Relaxed point defects in HgZn7Mg24O32 (Pm-3m)

Each is one defect in a periodic cell, named by the atoms that it adds and removes. Nearby atoms may have rearranged, and its site needn't be the most stable one. Unless it was free, the lattice is the bulk crystal's, which may come from another functional.

O in place of one Zn atom (Hg2Mg48O65Zn13, charge -4), loosely relaxed in r2SCAN:
128
Lattice="8.5039 8.5039 0 8.5039 0 -8.5039 0 8.5039 -8.5039" pbc="T T T"
O 10.697 10.649 -14.905
O 12.775 12.768 -14.892
O 14.87 14.865 -14.881
Mg 14.878 16.986 -14.878
O 8.482 8.336 -14.76
Mg 10.641 8.528 -14.795
Mg 10.615 12.759 -14.847
Mg 8.47 10.937 -14.321
O 8.498 6.3 -12.755
Zn 8.525 8.313 -12.756
O 6.318 8.437 -12.755
O 10.811 8.387 -12.757
O 9.076 10.069 -12.756
Mg 10.835 10.647 -12.756
O 12.84 10.646 -12.756
Mg 14.889 10.646 -12.758
O 10.774 12.747 -12.757
Zn 16.995 12.747 -12.757
Zn 12.767 12.776 -12.756
O 14.872 12.758 -12.757
Mg 10.563 14.803 -12.756
O 12.76 14.878 -12.757
Mg 14.862 14.861 -12.755
Zn 12.713 16.953 -12.756
Mg 8.472 10.931 -11.186
O 8.48 8.341 -10.752
Mg 8.505 2.164 -10.658
O 8.504 4.255 -10.678
O 4.25 8.497 -10.656
Mg 10.641 8.53 -10.718
Mg 10.615 12.762 -10.667
Mg 6.371 4.256 -10.618
Mg 10.62 4.256 -10.59
Mg 8.508 6.315 -10.622
Mg 4.253 6.37 -10.618
O 6.368 6.362 -10.629
O 10.624 6.362 -10.616
Mg 2.157 8.505 -10.646
Mg 6.373 8.483 -10.633
O 12.785 8.541 -10.621
Mg 14.872 8.54 -10.617
O 6.342 10.572 -10.625
O 14.89 10.645 -10.63
O 10.696 10.652 -10.605
Mg 12.78 10.652 -10.59
O 12.776 12.769 -10.621
O 10.647 14.903 -10.626
O 8.568 12.825 -10.526
O 8.51 2.295 -8.624
O 6.353 4.262 -8.557
Hg 8.516 8.576 -8.562
Mg 6.39 10.711 -8.57
Zn 8.477 12.763 -8.56
Mg 10.633 2.183 -8.467
Zn 4.285 4.266 -8.46
O 10.673 4.266 -8.503
Mg 6.366 6.323 -8.456
O 8.514 6.264 -8.519
Mg 2.158 6.353 -8.495
O 4.262 6.367 -8.497
Mg 10.662 6.353 -8.514
O 12.766 6.368 -8.513
O 2.289 8.506 -8.51
Zn 4.26 8.511 -8.48
O 6.232 8.508 -8.514
O 10.793 8.506 -8.498
Zn 12.764 8.511 -8.528
O 14.737 8.507 -8.494
O 4.261 10.661 -8.513
Mg 10.633 10.687 -8.541
O 12.765 10.66 -8.495
O 10.673 12.769 -8.506
O 8.514 14.771 -8.489
Hg 8.517 0.075 -8.444
Mg 6.391 2.206 -8.443
Zn 8.479 4.258 -8.45
O 8.51 10.799 -8.39
O 6.353 12.766 -8.449
O 8.566 4.322 -6.484
O 6.344 2.068 -6.389
Mg 4.249 2.154 -6.403
O 4.173 4.237 -6.411
O 2.118 6.359 -6.394
O 10.645 6.396 -6.382
Mg 12.756 6.369 -6.392
O 6.413 6.466 -6.393
O 4.281 8.539 -6.387
Mg 6.368 8.539 -6.39
Mg 10.661 8.502 -6.363
O 12.756 8.495 -6.353
O 6.387 10.644 -6.383
O 10.627 10.624 -6.375
Mg 4.277 10.651 -6.418
Mg 8.506 10.667 -6.353
Mg 6.369 12.759 -6.392
Mg 10.62 12.758 -6.419
Mg 8.506 14.817 -6.385
Mg 4.287 6.349 -6.317
Mg 8.511 6.335 -6.308
O 8.526 8.544 -6.263
O 8.503 12.757 -6.332
Mg 6.584 4.227 -5.903
Mg 6.191 1.941 -4.255
O 4.194 2.098 -4.252
O 7.49 3.262 -4.251
O 2.093 4.242 -4.253
Zn 4.062 4.27 -4.252
O 5.803 4.802 -4.258
Mg 2.144 6.389 -4.253
O 4.136 6.544 -4.252
O 8.506 6.501 -4.252
Mg 6.403 6.561 -4.252
Zn 4.284 8.524 -4.252
Zn 8.532 8.506 -4.252
O 10.659 8.512 -4.252
O 6.375 8.586 -4.252
Mg 10.628 10.614 -4.252
O 8.512 10.661 -4.253
Mg 6.592 4.228 -2.616
Mg 8.514 6.336 -2.196
Mg 4.29 6.351 -2.187
O 8.524 8.545 -2.24
O 2.122 2.123 -2.13
Mg 4.248 2.156 -2.101
O 4.172 4.239 -2.096
O 6.415 6.466 -2.111
Zn 4.286 4.267 -0.047
Mg 6.366 6.322 -0.047

O in place of one Zn atom (Hg2Mg48O65Zn13, charge -3, atomic moments summing to 0.9 μB), loosely relaxed in r2SCAN:
128
Lattice="8.5039 8.5039 0 8.5039 0 -8.5039 0 8.5039 -8.5039" pbc="T T T"
O 10.671 10.64 -14.903
O 12.775 12.766 -14.893
O 14.877 14.875 -14.882
Mg 14.874 17 -14.869
O 8.495 8.393 -14.756
Mg 10.65 8.52 -14.824
Mg 10.602 12.762 -14.837
Mg 8.488 10.855 -14.54
O 8.503 6.316 -12.756
Zn 8.533 8.361 -12.756
O 10.761 8.423 -12.757
O 6.33 8.47 -12.756
O 8.913 10.2 -12.755
O 12.807 10.635 -12.757
Mg 14.88 10.637 -12.758
Mg 10.756 10.658 -12.756
O 7.613 11.821 -12.755
Zn 16.997 12.748 -12.757
O 10.773 12.752 -12.756
Zn 12.764 12.774 -12.756
O 14.872 12.759 -12.757
Mg 10.569 14.808 -12.756
O 12.766 14.887 -12.757
Mg 14.864 14.874 -12.756
Zn 12.73 16.974 -12.757
Mg 8.49 10.852 -10.968
O 8.494 8.395 -10.755
Mg 8.505 2.163 -10.654
O 8.505 4.257 -10.666
Mg 2.158 8.503 -10.654
O 4.255 8.504 -10.655
Mg 10.651 8.523 -10.69
Mg 10.601 12.765 -10.675
Mg 6.369 4.256 -10.617
Mg 10.633 4.256 -10.605
Mg 8.509 6.335 -10.634
O 6.374 6.37 -10.63
O 10.632 6.369 -10.623
Mg 6.37 8.495 -10.643
O 12.775 8.526 -10.635
Mg 14.869 8.526 -10.636
O 6.356 10.597 -10.626
O 10.671 10.643 -10.609
Mg 12.769 10.648 -10.608
O 14.889 10.642 -10.626
O 12.775 12.766 -10.619
O 10.642 14.901 -10.626
Mg 12.754 14.877 -10.626
O 8.552 12.815 -10.496
O 8.507 2.286 -8.575
Hg 8.514 0.05 -8.468
Mg 6.376 2.189 -8.465
Mg 10.643 2.18 -8.477
Zn 4.271 4.263 -8.479
O 6.348 4.262 -8.518
Zn 8.497 4.267 -8.482
O 10.679 4.265 -8.515
Mg 6.364 6.338 -8.477
O 8.514 6.271 -8.533
Mg 2.157 6.353 -8.502
O 4.26 6.369 -8.502
Mg 10.661 6.353 -8.506
O 12.764 6.369 -8.507
O 2.289 8.508 -8.507
Zn 4.259 8.514 -8.492
O 6.229 8.511 -8.51
O 10.793 8.507 -8.502
Zn 12.763 8.513 -8.517
O 14.734 8.51 -8.499
Hg 8.514 8.553 -8.539
O 4.259 10.659 -8.51
Mg 6.376 10.693 -8.547
Mg 10.644 10.683 -8.531
O 12.763 10.658 -8.499
O 6.348 12.765 -8.49
Zn 8.497 12.772 -8.527
O 10.679 12.769 -8.493
O 8.513 14.777 -8.475
O 8.506 10.789 -8.44
O 8.551 4.311 -6.514
Mg 4.249 2.148 -6.395
O 6.358 2.094 -6.385
O 4.212 4.249 -6.401
O 2.126 6.367 -6.386
Mg 4.274 6.369 -6.351
O 6.399 6.438 -6.395
O 10.64 6.394 -6.382
Mg 12.753 6.373 -6.383
O 4.271 8.526 -6.374
Mg 6.364 8.527 -6.372
Mg 10.662 8.5 -6.356
O 12.759 8.504 -6.354
Mg 4.265 10.649 -6.401
O 6.386 10.642 -6.385
O 10.628 10.628 -6.378
Mg 8.506 10.665 -6.357
Mg 6.369 12.761 -6.393
Mg 10.634 12.758 -6.403
Mg 8.507 14.837 -6.373
Mg 8.512 6.317 -6.297
O 8.519 8.542 -6.255
O 8.505 12.759 -6.344
Mg 6.498 4.26 -6.14
Mg 6.24 2.012 -4.254
O 4.214 2.11 -4.252
O 2.114 4.248 -4.252
Zn 4.123 4.278 -4.253
O 5.965 4.602 -4.256
Mg 2.15 6.386 -4.252
O 4.189 6.47 -4.253
Mg 6.409 6.469 -4.253
O 8.508 6.489 -4.252
Zn 4.274 8.508 -4.253
Zn 8.527 8.497 -4.252
O 10.665 8.517 -4.253
O 6.363 8.55 -4.253
Mg 10.632 10.619 -4.252
O 8.508 10.663 -4.253
Mg 6.503 4.258 -2.374
Mg 8.514 6.319 -2.206
Mg 4.276 6.368 -2.154
O 8.518 8.543 -2.249
O 2.123 2.127 -2.127
Mg 4.248 2.148 -2.11
O 4.212 4.249 -2.106
O 6.401 6.436 -2.11
Zn 4.272 4.263 -0.027
Mg 6.364 6.337 -0.028

Mg in place of one O atom (Hg2Mg49O63Zn14, charge +2), loosely relaxed in r2SCAN:
128
Lattice="8.5039 8.5039 0 8.5039 0 -8.5039 0 8.5039 -8.5039" pbc="T T T"
O 10.638 10.639 -14.874
O 12.737 12.783 -14.879
Mg 14.866 12.78 -14.883
O 14.88 14.881 -14.882
O 8.506 8.503 -14.774
Mg 16.955 14.873 -14.836
Mg 12.704 10.777 -14.735
Mg 10.611 8.502 -14.645
O 8.483 6.351 -12.754
O 6.333 8.503 -12.76
Zn 8.461 8.507 -12.761
O 8.497 10.655 -12.757
Zn 12.745 12.737 -12.776
O 14.847 12.746 -12.767
Zn 16.975 12.755 -12.758
O 12.742 14.868 -12.804
Mg 14.889 14.885 -12.798
Mg 10.609 6.354 -12.72
O 10.646 8.5 -12.691
Zn 12.762 8.487 -12.666
Mg 10.601 10.643 -12.712
O 12.737 10.633 -12.73
Mg 14.866 10.63 -12.732
O 10.635 12.774 -12.738
O 8.459 8.499 -10.777
Mg 12.854 14.669 -10.843
O 8.482 4.255 -10.657
Mg 10.609 4.29 -10.656
Mg 8.479 6.349 -10.66
O 4.15 8.542 -10.698
Mg 6.321 8.503 -10.679
Mg 8.491 10.647 -10.672
O 6.338 6.364 -10.645
O 10.611 6.388 -10.622
Mg 12.761 6.385 -10.625
Mg 10.659 8.497 -10.637
O 12.77 8.5 -10.633
Mg 14.902 8.505 -10.581
O 6.351 10.631 -10.622
O 10.611 10.608 -10.621
Mg 12.765 10.608 -10.613
O 14.88 10.631 -10.632
Mg 16.955 10.677 -10.64
Mg 10.62 12.697 -10.634
O 12.742 12.709 -10.643
Mg 14.889 12.715 -10.628
O 8.514 12.769 -10.647
O 10.702 14.957 -10.555
Mg 3.222 7.666 -9.342
O 6.242 8.455 -8.557
O 8.507 2.235 -8.506
Mg 10.608 2.364 -8.507
Zn 8.461 4.249 -8.502
O 6.333 4.25 -8.506
O 10.646 4.319 -8.509
Zn 12.762 4.343 -8.523
O 8.462 6.233 -8.511
O 4.151 6.312 -8.468
Mg 6.321 6.331 -8.507
Mg 10.659 6.372 -8.512
O 12.77 6.375 -8.509
Mg 14.901 6.429 -8.505
Hg 0.887 8.507 -8.499
Hg 8.534 8.49 -8.52
O 10.803 8.497 -8.509
Zn 12.835 8.504 -8.505
O 14.86 8.504 -8.506
Mg 10.668 10.605 -8.505
O 12.775 10.631 -8.504
Mg 14.911 10.584 -8.498
O 4.171 10.737 -8.542
Mg 6.42 10.749 -8.548
O 8.467 10.757 -8.508
O 10.639 12.618 -8.497
Zn 8.424 12.731 -8.513
Zn 12.768 12.686 -8.491
O 6.334 12.772 -8.509
O 8.468 14.742 -8.49
Mg 10.429 14.473 -8.304
Zn 4.565 8.997 -8.016
O 6.383 2.13 -6.376
Mg 8.485 2.14 -6.367
O 4.233 4.24 -6.368
Mg 6.367 4.237 -6.376
O 8.498 4.253 -6.356
Mg 10.602 4.297 -6.366
Mg 8.492 6.338 -6.364
O 6.351 6.388 -6.379
O 10.612 6.387 -6.4
Mg 12.765 6.396 -6.401
Mg 10.668 8.503 -6.403
O 12.775 8.505 -6.377
Mg 14.91 8.511 -6.427
O 6.306 10.59 -6.42
Mg 8.486 10.649 -6.36
O 10.612 10.615 -6.394
Mg 12.777 10.618 -6.392
O 8.484 12.742 -6.361
O 2.09 6.344 -6.344
Mg 4.225 6.327 -6.337
O 4.171 8.469 -6.276
Mg 6.42 8.462 -6.261
O 8.469 8.501 -6.254
Mg 10.62 12.679 -6.317
O 10.641 8.512 -4.39
O 4.232 2.139 -4.266
Mg 6.366 2.131 -4.269
O 2.115 4.252 -4.253
O 6.362 4.255 -4.252
Zn 8.48 4.254 -4.252
Mg 10.621 6.375 -4.312
Zn 8.423 8.497 -4.28
Zn 12.768 8.518 -4.322
O 8.484 10.646 -4.267
Mg 10.62 10.693 -4.33
Zn 4.253 4.258 -4.25
O 4.235 6.369 -4.245
Mg 6.36 6.36 -4.23
O 8.514 6.365 -4.241
O 6.333 8.501 -4.238
Mg 10.428 8.707 -2.536
O 8.47 8.519 -2.267
O 2.089 2.163 -2.162
Mg 4.224 2.17 -2.18
O 4.234 4.261 -2.139
Mg 6.359 4.276 -2.147
O 6.38 6.376 -2.13
Mg 8.474 6.376 -2.13

Mg in place of one O atom (Hg2Mg49O63Zn14, charge +4), loosely relaxed in r2SCAN:
128
Lattice="8.5039 8.5039 0 8.5039 0 -8.5039 0 8.5039 -8.5039" pbc="T T T"
O 10.585 10.634 -14.913
Mg 12.697 10.738 -14.856
Mg 14.85 12.803 -14.854
O 14.876 14.905 -14.859
O 8.51 8.519 -14.765
O 12.731 12.806 -14.835
Mg 16.959 14.854 -14.845
Mg 10.562 8.581 -14.634
O 8.521 6.384 -12.786
O 12.733 10.59 -12.806
Mg 14.858 10.634 -12.777
O 14.858 12.754 -12.772
Zn 16.981 12.763 -12.767
Mg 10.624 6.38 -12.7
O 6.314 8.507 -12.707
Zn 8.461 8.506 -12.745
O 10.678 8.501 -12.72
Zn 12.767 8.513 -12.676
O 8.487 10.632 -12.745
Mg 10.617 10.656 -12.727
O 10.617 12.773 -12.734
Zn 12.744 12.775 -12.749
O 12.718 14.944 -12.687
Mg 14.857 14.88 -12.743
O 8.506 8.497 -10.786
O 8.491 4.263 -10.674
Mg 10.603 4.316 -10.656
Mg 8.499 6.346 -10.653
Mg 8.514 10.635 -10.667
O 14.885 10.618 -10.65
Mg 16.971 10.696 -10.688
Mg 10.632 12.646 -10.666
O 12.731 12.718 -10.672
Mg 14.869 12.736 -10.651
O 6.352 6.374 -10.636
O 10.626 6.402 -10.629
Mg 12.755 6.401 -10.643
Mg 6.445 8.459 -10.647
Mg 10.675 8.499 -10.649
O 12.786 8.504 -10.63
Mg 14.871 8.511 -10.644
O 10.629 10.588 -10.643
Mg 12.77 10.612 -10.639
O 8.498 12.748 -10.64
Mg 12.755 14.804 -10.611
O 6.323 10.595 -10.55
O 10.594 14.954 -10.443
O 3.966 8.496 -10.169
O 8.527 2.246 -8.507
Mg 10.58 2.421 -8.508
O 6.382 4.206 -8.507
Zn 8.469 4.273 -8.507
O 10.618 4.36 -8.505
Zn 12.749 4.393 -8.504
O 4.234 6.152 -8.506
O 8.486 6.232 -8.506
Mg 6.357 6.281 -8.506
Mg 10.661 6.389 -8.503
O 12.779 6.396 -8.506
Mg 14.857 6.404 -8.508
O 6.408 8.331 -8.504
Hg 0.282 8.498 -8.507
Hg 8.621 8.492 -8.504
O 10.826 8.494 -8.507
Zn 12.834 8.509 -8.507
O 14.915 8.508 -8.505
Zn 4.835 9.216 -8.519
Mg 10.687 10.571 -8.507
O 12.795 10.614 -8.507
Mg 14.884 10.625 -8.507
O 8.513 10.758 -8.506
O 4.124 10.899 -8.505
Mg 6.544 10.888 -8.504
O 10.637 12.543 -8.506
Zn 12.781 12.65 -8.511
Zn 8.424 12.711 -8.507
O 6.352 12.834 -8.507
Mg 10.339 14.354 -8.538
O 8.422 14.743 -8.516
Mg 3.21 7.703 -8.436
O 4.02 8.529 -6.788
O 2.114 6.516 -6.649
O 6.334 10.609 -6.458
Mg 6.366 0.008 -6.367
O 6.378 2.114 -6.362
Mg 6.367 4.228 -6.363
Mg 10.605 4.316 -6.353
Mg 4.267 6.281 -6.39
Mg 8.497 6.345 -6.356
O 6.351 6.371 -6.376
O 10.625 6.401 -6.376
Mg 12.753 6.401 -6.368
Mg 6.426 8.465 -6.363
Mg 10.67 8.494 -6.361
O 12.784 8.504 -6.383
O 10.628 10.583 -6.368
Mg 12.768 10.61 -6.376
Mg 10.633 12.635 -6.362
O 8.512 12.761 -6.378
Mg 8.465 2.191 -6.326
O 4.223 4.212 -6.342
O 8.49 4.259 -6.342
Mg 8.513 10.636 -6.345
O 8.5 8.498 -6.224
O 2.115 4.281 -4.289
Zn 4.237 4.265 -4.263
O 4.21 6.437 -4.327
Mg 6.353 6.374 -4.27
Mg 10.62 6.374 -4.288
O 6.316 8.508 -4.301
Zn 8.462 8.504 -4.267
O 10.676 8.502 -4.286
Zn 12.762 8.508 -4.343
O 8.489 10.635 -4.267
Mg 10.614 10.652 -4.282
O 4.225 2.079 -4.201
Mg 6.35 2.125 -4.234
O 6.348 4.244 -4.242
Zn 8.473 4.255 -4.25
O 8.508 6.379 -4.238
Mg 10.561 8.562 -2.362
Mg 4.184 2.237 -2.153
O 4.223 4.301 -2.177
Mg 6.341 4.295 -2.159
Mg 8.447 6.34 -2.183
O 6.367 6.398 -2.157
O 8.511 8.514 -2.248
O 2.079 2.134 -2.102

Mg in place of one O atom (Hg2Mg49O63Zn14, charge +1, atomic moments summing to 0.7 μB), loosely relaxed in r2SCAN:
128
Lattice="8.5039 8.5039 0 8.5039 0 -8.5039 0 8.5039 -8.5039" pbc="T T T"
O 10.65 10.646 -14.867
O 12.742 12.798 -14.861
Mg 14.876 12.786 -14.88
O 14.883 14.886 -14.883
O 8.504 8.506 -14.762
Mg 16.967 14.882 -14.846
Mg 10.653 8.51 -14.675
Mg 12.73 10.787 -14.725
O 8.489 6.349 -12.756
O 6.34 8.503 -12.766
Zn 8.468 8.508 -12.766
O 8.497 10.658 -12.758
Zn 12.748 12.738 -12.775
O 14.858 12.755 -12.759
Zn 16.98 12.756 -12.758
O 12.743 14.855 -12.814
Mg 14.894 14.889 -12.799
Mg 10.615 6.358 -12.727
O 10.638 8.501 -12.696
Mg 10.604 10.641 -12.717
Mg 14.876 10.634 -12.727
O 12.741 10.654 -12.714
O 10.63 12.772 -12.741
Zn 12.77 8.494 -12.65
Mg 12.848 14.66 -10.851
O 4.148 8.503 -10.79
O 8.456 8.496 -10.781
O 8.489 4.255 -10.66
Mg 10.615 4.283 -10.652
Mg 8.477 6.348 -10.662
Mg 6.297 8.504 -10.669
Mg 8.481 10.645 -10.672
O 12.743 12.698 -10.658
O 8.511 12.763 -10.655
O 6.34 6.365 -10.645
O 10.609 6.387 -10.623
Mg 10.646 8.495 -10.64
O 12.764 8.501 -10.63
Mg 14.908 8.504 -10.585
O 6.35 10.628 -10.627
O 10.606 10.605 -10.622
Mg 12.764 10.612 -10.614
O 14.883 10.631 -10.627
Mg 16.966 10.669 -10.632
Mg 10.617 12.696 -10.637
Mg 14.894 12.715 -10.624
O 10.701 14.946 -10.566
Mg 3.277 7.669 -9.34
O 8.505 2.252 -8.504
Mg 10.649 2.336 -8.501
O 6.34 4.244 -8.507
Zn 8.467 4.245 -8.501
O 10.641 4.313 -8.509
Zn 12.77 4.356 -8.517
O 4.15 6.218 -8.51
O 8.458 6.228 -8.513
Mg 6.297 6.341 -8.506
Mg 10.648 6.369 -8.513
O 12.766 6.378 -8.509
Mg 14.907 6.425 -8.506
Hg 0.871 8.496 -8.515
O 6.195 8.494 -8.52
Hg 8.488 8.488 -8.521
O 10.782 8.495 -8.51
Zn 12.822 8.505 -8.505
O 14.846 8.503 -8.508
Mg 10.653 10.603 -8.506
O 12.768 10.63 -8.505
Mg 14.917 10.585 -8.498
Mg 6.387 10.737 -8.529
O 4.244 10.839 -8.512
O 8.46 10.755 -8.507
O 10.623 12.612 -8.499
Zn 8.423 12.722 -8.512
Zn 12.767 12.677 -8.494
O 6.348 12.781 -8.507
O 8.458 14.71 -8.492
Mg 10.433 14.482 -8.332
Zn 4.427 9.011 -7.993
O 6.382 2.127 -6.379
Mg 8.494 2.133 -6.374
O 4.233 4.236 -6.361
Mg 6.367 4.236 -6.378
O 8.498 4.253 -6.351
Mg 10.605 4.292 -6.368
O 2.106 6.35 -6.356
Mg 8.482 6.338 -6.365
O 6.35 6.384 -6.381
O 10.607 6.386 -6.404
Mg 12.765 6.395 -6.398
Mg 10.654 8.502 -6.406
O 12.769 8.505 -6.379
Mg 14.916 8.511 -6.426
O 6.332 10.622 -6.387
O 10.611 10.615 -6.395
Mg 12.774 10.62 -6.389
Mg 8.481 10.655 -6.355
O 8.494 12.748 -6.354
Mg 4.23 6.342 -6.35
Mg 6.388 8.482 -6.269
O 8.462 8.502 -6.254
Mg 10.623 12.686 -6.322
O 4.246 8.501 -6.163
O 10.626 8.51 -4.397
O 4.234 2.145 -4.27
Mg 6.367 2.128 -4.27
O 2.116 4.253 -4.254
Zn 4.254 4.256 -4.251
O 6.364 4.253 -4.253
Zn 8.48 4.252 -4.254
Mg 10.618 6.372 -4.312
Zn 8.422 8.498 -4.287
Zn 12.766 8.516 -4.331
O 8.493 10.657 -4.262
Mg 10.623 10.688 -4.324
O 4.235 6.357 -4.239
Mg 6.358 6.363 -4.233
O 8.512 6.355 -4.247
O 6.348 8.503 -4.226
Mg 10.43 8.68 -2.528
O 8.457 8.518 -2.301
O 2.104 2.152 -2.158
Mg 4.23 2.156 -2.165
O 4.235 4.265 -2.148
Mg 6.358 4.272 -2.143
Mg 4.256 6.38 -2.124
O 6.376 6.375 -2.13
Mg 8.473 6.376 -2.13

Zn in place of one O atom (Hg2Mg48O63Zn15, charge +2), loosely relaxed in r2SCAN:
128
Lattice="8.5039 8.5039 0 8.5039 0 -8.5039 0 8.5039 -8.5039" pbc="T T T"
O 10.631 10.621 -14.893
O 12.739 12.774 -14.873
Mg 14.865 12.775 -14.875
O 14.879 14.881 -14.874
O 8.505 8.5 -14.772
Mg 12.722 10.737 -14.775
Mg 16.953 14.862 -14.824
Mg 10.628 8.501 -14.664
Zn 8.468 8.508 -12.756
O 8.497 10.651 -12.76
Zn 12.742 12.749 -12.765
O 14.848 12.755 -12.759
Zn 16.975 12.757 -12.756
O 12.742 14.878 -12.774
Mg 14.88 14.885 -12.776
O 8.487 6.355 -12.75
Mg 10.618 6.357 -12.722
O 6.327 8.505 -12.75
O 10.65 8.5 -12.702
Zn 12.767 8.499 -12.684
Mg 10.611 10.641 -12.72
O 12.738 10.641 -12.738
Mg 14.863 10.64 -12.738
O 10.628 12.765 -12.748
O 8.473 8.501 -10.777
Mg 12.817 14.752 -10.761
O 8.485 4.26 -10.653
Mg 10.616 4.286 -10.653
Mg 8.485 6.353 -10.657
Mg 6.343 8.504 -10.664
Mg 8.493 10.646 -10.67
O 6.343 6.38 -10.631
O 10.618 6.385 -10.623
O 4.144 8.511 -10.649
Mg 10.668 8.497 -10.643
O 12.778 8.502 -10.64
Mg 14.897 8.507 -10.596
O 6.348 10.624 -10.619
O 10.616 10.609 -10.624
Mg 12.763 10.618 -10.62
O 14.876 10.642 -10.631
Mg 16.95 10.69 -10.649
Mg 10.62 12.699 -10.64
O 12.74 12.741 -10.633
Mg 14.878 12.74 -10.628
O 8.506 12.759 -10.65
O 10.643 14.914 -10.599
Zn 3.004 7.744 -9.274
O 8.507 2.239 -8.509
Mg 10.627 2.345 -8.511
O 6.325 4.262 -8.505
Zn 8.469 4.254 -8.503
O 10.651 4.307 -8.509
Zn 12.767 4.324 -8.512
O 8.473 6.234 -8.509
Mg 6.34 6.347 -8.507
O 4.14 6.372 -8.498
Mg 10.667 6.367 -8.511
O 12.777 6.369 -8.508
Mg 14.896 6.414 -8.505
Hg 0.777 8.508 -8.497
O 6.281 8.479 -8.534
Hg 8.566 8.493 -8.519
O 10.816 8.498 -8.509
Zn 12.847 8.499 -8.51
O 14.886 8.501 -8.509
Mg 10.673 10.609 -8.507
O 12.783 10.625 -8.507
Mg 14.905 10.594 -8.501
O 4.195 10.711 -8.514
Mg 6.406 10.726 -8.527
O 8.474 10.759 -8.507
O 10.652 12.624 -8.496
Zn 8.415 12.722 -8.513
Zn 12.766 12.684 -8.501
O 6.334 12.764 -8.505
O 8.463 14.729 -8.487
Mg 10.428 14.475 -8.303
Zn 4.519 8.881 -8.125
O 6.381 2.129 -6.377
Mg 8.484 2.146 -6.36
O 4.233 4.249 -6.38
Mg 6.365 4.244 -6.379
O 8.499 4.25 -6.361
Mg 10.613 4.29 -6.368
Mg 8.496 6.34 -6.365
O 6.351 6.393 -6.388
O 10.62 6.386 -6.399
Mg 12.766 6.388 -6.391
Mg 10.673 8.503 -6.401
O 12.783 8.502 -6.383
Mg 14.903 8.508 -6.417
O 6.333 10.608 -6.401
O 10.62 10.617 -6.394
Mg 12.776 10.616 -6.394
Mg 8.489 10.651 -6.358
O 8.494 12.747 -6.357
Mg 4.23 6.346 -6.341
O 2.094 6.354 -6.348
O 4.194 8.498 -6.296
Mg 6.407 8.484 -6.283
O 8.476 8.503 -6.252
Mg 10.626 12.68 -6.315
O 10.653 8.513 -4.389
O 4.233 2.129 -4.258
Mg 6.365 2.129 -4.264
O 2.122 4.253 -4.252
O 6.357 4.252 -4.256
Zn 8.48 4.252 -4.255
O 8.508 6.362 -4.252
Mg 10.623 6.369 -4.31
Zn 8.415 8.497 -4.288
Zn 12.767 8.509 -4.325
O 8.493 10.651 -4.262
Mg 10.625 10.695 -4.331
Zn 4.256 4.259 -4.248
O 4.238 6.372 -4.25
Mg 6.359 6.363 -4.24
O 6.334 8.506 -4.245
Mg 10.422 8.709 -2.54
O 8.464 8.524 -2.279
O 2.091 2.157 -2.154
Mg 4.227 2.166 -2.162
O 4.236 4.257 -2.136
Mg 6.357 4.268 -2.145
Mg 4.26 6.383 -2.124
O 6.38 6.375 -2.133
Mg 8.47 6.361 -2.146
